Relaxed crystal structures

PaTe3 (P21/m), relaxed in r2SCAN+rVV10:
{"group": "P2_1/m", "cell": {"a": 6.052, "b": 4.193, "c": 10.346, "beta": 98.23}, "sites": [["Pa", "2e", 0.2909, 0.25, 0.6678], ["Te", "2e", 0.7645, 0.25, 0.5584], ["Te", "2e", 0.4195, 0.25, 0.1645], ["Te", "2e", 0.9134, 0.25, 0.1617]]}

AcTe3 (P21/m), relaxed in r2SCAN+rVV10:
{"group": "P2_1/m", "cell": {"a": 6.474, "b": 4.811, "c": 10.099, "beta": 99.37}, "sites": [["Ac", "2e", 0.2849, 0.25, 0.6501], ["Te", "2e", 0.7735, 0.25, 0.5817], ["Te", "2e", 0.4263, 0.25, 0.1666], ["Te", "2e", 0.8127, 0.25, 0.0993]]}

NpTe3 (P21/m), relaxed in r2SCAN+rVV10:
{"group": "P2_1/m", "cell": {"a": 6.147, "b": 4.277, "c": 10.366, "beta": 98.42}, "sites": [["Np", "2e", 0.2843, 0.25, 0.6537], ["Te", "2e", 0.7673, 0.25, 0.5682], ["Te", "2e", 0.439, 0.25, 0.173], ["Te", "2e", 0.8772, 0.25, 0.1539]]}

InTe3 (P-3m1), relaxed in r2SCAN+rVV10:
{"group": "P-3m1", "cell": {"a": 4.362, "c": 17.166}, "sites": [["In", "2c", 0, 0, 0.328], ["Te", "2d", "1/3", "2/3", 0.0518], ["Te", "2c", 0, 0, 0.1685], ["Te", "2d", "1/3", "2/3", 0.594]]}

RbTe3 (Cmcm), relaxed in r2SCAN+rVV10:
{"group": "Cmcm", "cell": {"a": 4.534, "b": 31.6, "c": 4.225}, "sites": [["Rb", "4c", 0, 0.1549, 0.25], ["Te", "4c", 0, 0.9413, 0.25], ["Te", "4c", 0, 0.5621, 0.25], ["Te", "4c", 0, 0.748, 0.25]]}

CdTe3 (P-3m1), relaxed in r2SCAN+rVV10:
{"group": "P-3m1", "cell": {"a": 4.378, "c": 16.259}, "sites": [["Cd", "2c", 0, 0, 0.3462], ["Te", "2d", "1/3", "2/3", 0.0541], ["Te", "2c", 0, 0, 0.1744], ["Te", "2d", "1/3", "2/3", 0.5814]]}
